Relaxed crystal structures

Li2Al3SbO8 (R-3m), relaxed in r2SCAN:
{"group": "R-3m", "cell": {"a": 5.696, "c": 14.542}, "sites": [["Li", "6c", 0, 0, 0.3678], ["Al", "9d", 0.5, 0, 0.5], ["Sb", "3a", 0, 0, 0], ["O", "6c", 0, 0, 0.2307], ["O", "18h", 0.1531, 0.8469, 0.0885]]}

Li2Al3AsO8 (R-3m), relaxed in r2SCAN:
{"group": "R-3m", "cell": {"a": 5.65, "c": 13.891}, "sites": [["Li", "6c", 0, 0, 0.366], ["Al", "9d", 0.5, 0, 0.5], ["As", "3a", 0, 0, 0], ["O", "6c", 0, 0, 0.2319], ["O", "18h", 0.1483, 0.8517, 0.0826]]}

LiAlGeO4 (Imma), relaxed in r2SCAN:
{"group": "Imma", "cell": {"a": 5.793, "b": 5.585, "c": 7.848}, "sites": [["Al", "4e", 0, 0.25, 0.1092], ["Li", "4b", 0, 0, 0.5], ["Ge", "4d", 0.25, 0.25, 0.75], ["O", "8h", 0, 0.9862, 0.2464], ["O", "8i", 0.2505, 0.25, 0.9819]]}

LiAlSnO4 (Imma), relaxed in r2SCAN:
{"group": "Imma", "cell": {"a": 6.201, "b": 5.792, "c": 8.043}, "sites": [["Al", "4e", 0, 0.25, 0.1165], ["Li", "4b", 0, 0, 0.5], ["Sn", "4d", 0.25, 0.25, 0.75], ["O", "8h", 0, 0.995, 0.2497], ["O", "8i", 0.2422, 0.25, 0.9992]]}

Li2Al3TaO8 (R-3m), relaxed in r2SCAN:
{"group": "R-3m", "cell": {"a": 5.698, "c": 14.553}, "sites": [["Li", "6c", 0, 0, 0.3696], ["Al", "9d", 0.5, 0, 0.5], ["Ta", "3a", 0, 0, 0], ["O", "6c", 0, 0, 0.2302], ["O", "18h", 0.1529, 0.8471, 0.0886]]}

LiAlSiO4 (Imma), relaxed in r2SCAN:
{"group": "Imma", "cell": {"a": 5.449, "b": 5.616, "c": 7.843}, "sites": [["Li", "4e", 0, 0.25, 0.1191], ["Al", "4b", 0, 0, 0.5], ["Si", "4d", 0.25, 0.25, 0.75], ["O", "8h", 0, 0.965, 0.2563], ["O", "8i", 0.2705, 0.25, 0.9756]]}
